Relaxed structures from a DFT study of the recoil ejection of F from the surface of fluorinated monoclinic HfO2(-111), with 18.3 F per nm²

They can include metastable forms, forms that only their symmetry keeps from distorting, and reference structures, such as a clean host or a free molecule. Many lattices were held, and may come from another functional. Learned potentials proposed many of the starting structures, and made any amorphous part.

A slab (48 F, 36 Hf and 48 O atoms), relaxed in r2SCAN with the first 48 atoms held:
132
Lattice="11.8704 0 0 -4.9449 11.0328 0 0 0 24.8" pbc="T T F"
F 9.338 1.95 2.002
F 3.736 5.632 2
F -1.868 9.308 2
F 6.496 1.331 2.55
F 0.893 5.012 2.549
F 7.156 8.689 2.55
F 2.478 2.905 2.79
F 8.741 6.584 2.793
F 3.136 10.257 2.793
F -0.059 2.375 2.91
F 6.208 6.051 2.912
F 0.603 9.726 2.913
F 7.902 3.656 3.112
F 2.297 7.333 3.113
F -3.308 11.009 3.113
F 10.588 0.273 3.436
F 4.982 3.952 3.436
F -0.624 7.63 3.437
O 4.238 0.622 3.831
Hf 9.644 2.478 3.787
O -1.368 4.301 3.831
Hf 4.039 6.155 3.787
O 4.898 7.978 3.832
Hf -1.566 9.832 3.787
Hf 6.326 0.195 4.047
Hf 0.721 3.875 4.045
Hf 6.986 7.552 4.046
Hf 3.796 2.488 4.232
Hf -1.809 6.166 4.234
Hf 4.457 9.844 4.234
F 8.348 0.873 4.5
F 2.743 4.551 4.499
F -2.862 8.229 4.502
Hf 0.484 0.349 4.714
Hf 6.749 4.027 4.713
Hf 1.144 7.705 4.713
F 1.806 2.053 4.871
O 5.873 2.157 4.941
F 8.072 5.729 4.874
O 0.267 5.835 4.941
F 2.467 9.407 4.875
O 6.533 9.512 4.942
O -0.677 2.062 5.205
O 5.588 5.74 5.205
O -0.017 9.419 5.206
O 8.494 3.226 5.455
O 2.889 6.904 5.455
O -2.716 10.583 5.455
O 3.808 2.905 6.169
O -1.797 6.583 6.17
O 4.469 10.261 6.17
O 6.596 0.2 6.484
O 0.991 3.877 6.484
O 7.257 7.554 6.485
O 0.213 0.253 6.807
O 6.478 3.93 6.806
O 0.873 7.608 6.806
Hf 5.502 1.972 7.085
Hf -0.103 5.65 7.085
Hf 6.162 9.327 7.086
O 4.214 0.418 7.277
Hf -0.297 2.311 7.291
O -1.392 4.096 7.277
Hf 5.968 5.988 7.291
O 4.874 7.773 7.277
Hf 0.363 9.666 7.291
O 9.629 1.684 7.524
Hf 8.533 3.468 7.507
O 4.023 5.362 7.523
Hf 2.928 7.146 7.507
O -1.582 9.04 7.524
Hf -2.677 10.824 7.507
Hf 8.345 0.133 7.71
Hf 2.74 3.81 7.71
Hf -2.865 7.488 7.71
O 1.759 1.852 7.982
O 8.024 5.529 7.982
O 2.419 9.207 7.982
O 7.246 1.907 8.312
O 1.641 5.584 8.313
O -3.964 9.262 8.313
O 4.438 2.87 8.631
O -1.168 6.548 8.632
O 5.097 10.225 8.632
O -0.265 2.545 9.34
O 6 6.222 9.34
O 0.395 9.901 9.341
O 2.647 0.048 9.597
O 8.912 3.725 9.597
O 3.307 7.403 9.597
O 2.365 3.623 9.846
O -3.241 7.301 9.846
O 3.025 10.978 9.847
F 0.177 0.048 9.953
F 6.442 3.725 9.953
F 0.837 7.403 9.952
Hf 1.488 1.76 10.067
Hf 7.753 5.437 10.066
Hf 2.148 9.115 10.067
F 5.505 1.213 10.33
F -0.101 4.891 10.329
F 6.165 8.568 10.329
Hf 4.446 3.282 10.566
Hf -1.159 6.96 10.567
Hf 5.106 10.638 10.567
Hf 7.522 1.892 10.773
Hf 1.917 5.57 10.771
Hf -3.689 9.247 10.772
O 9.608 1.47 10.954
Hf -1.416 3.291 11.014
O 4.003 5.148 10.953
Hf 4.85 6.969 11.014
O -1.603 8.826 10.953
Hf -0.756 10.647 11.014
F 3.248 1.825 11.345
F -2.357 5.503 11.345
F 3.908 9.18 11.345
F 0.347 2.141 11.666
F 6.611 5.818 11.666
F 1.006 9.496 11.666
F 8.322 3.368 11.902
F 2.716 7.045 11.901
F -2.889 10.723 11.902
F 5.754 2.876 12.011
F 0.149 6.554 12.01
F 6.415 10.23 12.011
F 7.364 0.771 12.271
F 1.759 4.448 12.268
F 8.024 8.124 12.269
F 4.501 0.137 12.792
F -1.102 3.815 12.791
F 5.161 7.492 12.792
